Relaxed point defects in SnSi5 (C2/m)

Each is one defect in a periodic cell, named by the atoms that it adds and removes. Nearby atoms may have rearranged, and its site needn't be the most stable one. Unless it was free, the lattice is the bulk crystal's, which may come from another functional.

Sn in place of one Si atom (Si159Sn33, charge +1, atomic moments summing to 0.5 μB), relaxed in r2SCAN+rVV10:
192
Lattice="0 -15.8352 0 15.3551 -7.9176 0.0015 -1.9179 0 17.7281" pbc="T T T"
Sn 14.726 -19.646 1.149
Sn 0.635 -15.989 1.144
Sn 11.937 -19.774 1.293
Sn 3.422 -15.854 1.295
Sn 8.191 -15.836 1.301
Sn 11.008 -15.827 1.301
Sn 4.364 -11.882 1.3
Sn 7.18 -11.878 1.304
Sn 12.022 -11.871 1.296
Sn 14.831 -11.887 1.289
Sn 0.526 -7.909 1.285
Sn 3.335 -7.924 1.296
Sn 8.178 -7.917 1.301
Sn 10.995 -7.914 1.303
Sn 4.35 -3.968 1.298
Sn 7.167 -3.96 1.303
Si 11.456 -21.759 2.833
Si 3.856 -17.834 2.84
Si 7.677 -17.813 2.826
Si 11.5 -17.801 2.842
Sn 0 -13.86 2.776
Si 3.896 -13.866 2.832
Si 7.706 -13.854 2.828
Si 11.524 -13.849 2.829
Si -0.012 -9.892 2.839
Si 3.842 -9.906 2.827
Si 7.677 -9.895 2.827
Si 11.514 -9.893 2.829
Si 0.001 -5.94 2.848
Si 3.829 -5.941 2.828
Si 7.651 -5.944 2.828
Si 0.01 -1.979 2.839
Si 9.586 -17.86 4.189
Si 5.768 -17.767 4.189
Si 13.421 -17.763 4.19
Si 5.8 -13.915 4.184
Si 13.433 -13.903 4.188
Si 9.612 -13.797 4.185
Si 1.923 -9.961 4.177
Si 9.595 -9.948 4.18
Si 5.76 -9.844 4.181
Si 13.431 -9.83 4.181
Si 5.743 -5.996 4.181
Si 1.922 -5.888 4.19
Si 9.554 -5.877 4.188
Si 1.933 -2.029 4.187
Si 13.298 -21.812 4.264
Si 2.056 -13.815 4.265
Si 13.413 -19.776 5.498
Si 1.95 -15.853 5.497
Si 9.599 -15.83 5.467
Si 5.767 -11.877 5.461
Si 13.441 -11.867 5.465
Si 1.923 -7.926 5.464
Si 5.754 -7.92 5.549
Si 9.594 -7.916 5.464
Si 5.763 -3.964 5.465
Si 9.585 -19.787 5.555
Si 5.765 -15.84 5.553
Si 13.433 -15.833 5.555
Si 1.939 -11.867 5.577
Si 9.597 -11.872 5.55
Si 13.411 -7.923 5.578
Si 1.919 -3.958 5.556
Si 7.653 -19.794 6.882
Si 11.516 -19.783 6.887
Si 0.02 -15.829 6.862
Si 3.841 -15.846 6.898
Si 7.7 -15.835 6.87
Si 11.494 -15.835 6.878
Si -0.019 -11.882 6.875
Si 3.878 -11.867 6.882
Si 7.66 -11.875 6.875
Si 11.536 -11.872 6.864
Si 0.021 -7.92 6.86
Si 3.822 -7.922 6.876
Si 7.694 -7.919 6.865
Si 11.478 -7.927 6.895
Si -0.02 -3.955 6.874
Si 3.864 -3.958 6.865
Si 11.511 -21.766 8.198
Si 3.851 -17.83 8.203
Si 7.676 -17.808 8.195
Si 11.507 -17.813 8.203
Si 0.001 -13.864 8.193
Si 7.675 -13.862 8.188
Si 3.845 -13.848 8.196
Si 11.516 -13.846 8.188
Si 0.002 -9.892 8.187
Si 3.85 -9.899 8.202
Si 7.676 -9.89 8.191
Si 11.508 -9.91 8.202
Si 0.002 -5.946 8.184
Si 3.841 -5.932 8.185
Si 7.676 -5.948 8.191
Si 0 -1.969 8.189
Si 13.436 -13.863 9.547
Si 9.592 -13.848 9.547
Si 1.921 -9.904 9.55
Si 1.923 -5.93 9.544
Si 13.434 -21.782 9.553
Si 5.764 -17.811 9.566
Si 9.59 -17.818 9.561
Si 13.436 -17.807 9.552
Si 5.761 -13.861 9.559
Si 1.922 -13.848 9.553
Si 5.764 -9.886 9.563
Si 9.59 -9.91 9.558
Si 13.435 -9.891 9.553
Si 5.757 -5.947 9.554
Si 9.591 -5.933 9.557
Si 1.921 -1.987 9.55
Si 9.573 -19.795 10.878
Si 13.456 -19.794 10.864
Si 1.942 -15.835 10.863
Si 5.737 -15.834 10.883
Si 9.61 -15.83 10.866
Si 13.416 -15.834 10.876
Si 1.904 -11.875 10.875
Si 5.78 -11.875 10.873
Si 9.569 -11.882 10.876
Si 13.457 -11.879 10.863
Si 1.942 -7.914 10.858
Si 5.739 -7.915 10.884
Si 9.611 -7.92 10.867
Si 13.414 -7.919 10.878
Si 1.901 -3.961 10.872
Si 5.782 -3.964 10.873
Si 11.517 -19.795 12.183
Si 0.004 -15.838 12.182
Si 7.678 -15.831 12.194
Si 3.842 -11.876 12.192
Si 11.514 -11.887 12.178
Si 0.007 -7.91 12.179
Si 7.679 -7.917 12.195
Si 3.84 -3.962 12.189
Si 7.677 -19.799 12.285
Si 3.833 -15.833 12.28
Si 11.509 -15.831 12.269
Si 0.001 -11.874 12.269
Si 7.675 -11.878 12.284
Si 3.833 -7.918 12.278
Si 11.509 -7.921 12.271
Si 0.001 -3.964 12.27
Si 11.509 -21.721 13.55
Si 11.506 -17.864 13.542
Si 0.01 -13.91 13.545
Si 11.502 -9.962 13.537
Si 0.014 -9.835 13.537
Si 0.01 -1.932 13.544
Si 3.838 -17.87 13.553
Si 7.679 -17.76 13.556
Si 7.679 -13.909 13.563
Si 3.843 -13.799 13.561
Si 11.515 -13.804 13.558
Si 3.84 -9.951 13.558
Si 7.676 -9.843 13.561
Si 0.003 -5.991 13.556
Si 7.678 -5.996 13.565
Si 3.835 -5.886 13.559
Si 13.438 -21.775 14.882
Si 5.758 -17.812 14.899
Si 9.597 -17.812 14.908
Si 13.439 -17.787 14.862
Si 1.921 -13.852 14.909
Si 5.763 -13.852 14.912
Si 9.599 -13.854 14.912
Si 13.436 -13.856 14.906
Si 1.92 -9.897 14.908
Si 5.757 -9.894 14.911
Si 9.598 -9.899 14.909
Si 13.43 -9.919 14.862
Si 1.917 -5.933 14.911
Si 5.753 -5.945 14.909
Si 9.597 -5.935 14.914
Si 1.922 -1.983 14.908
Sn 6.237 -19.794 16.425
Sn 9.047 -19.788 16.422
Sn 2.466 -15.837 16.418
Sn 5.275 -15.834 16.428
Sn 10.11 -15.835 16.439
Sn 12.921 -15.836 16.437
Sn -1.398 -11.85 16.373
Sn 1.414 -11.875 16.441
Sn 6.267 -11.872 16.435
Sn 9.083 -11.875 16.435
Sn 2.43 -7.916 16.432
Sn 5.246 -7.918 16.437
Sn 10.101 -7.918 16.441
Sn 12.912 -7.939 16.378
Sn -1.407 -3.953 16.433
Sn 1.404 -3.955 16.441
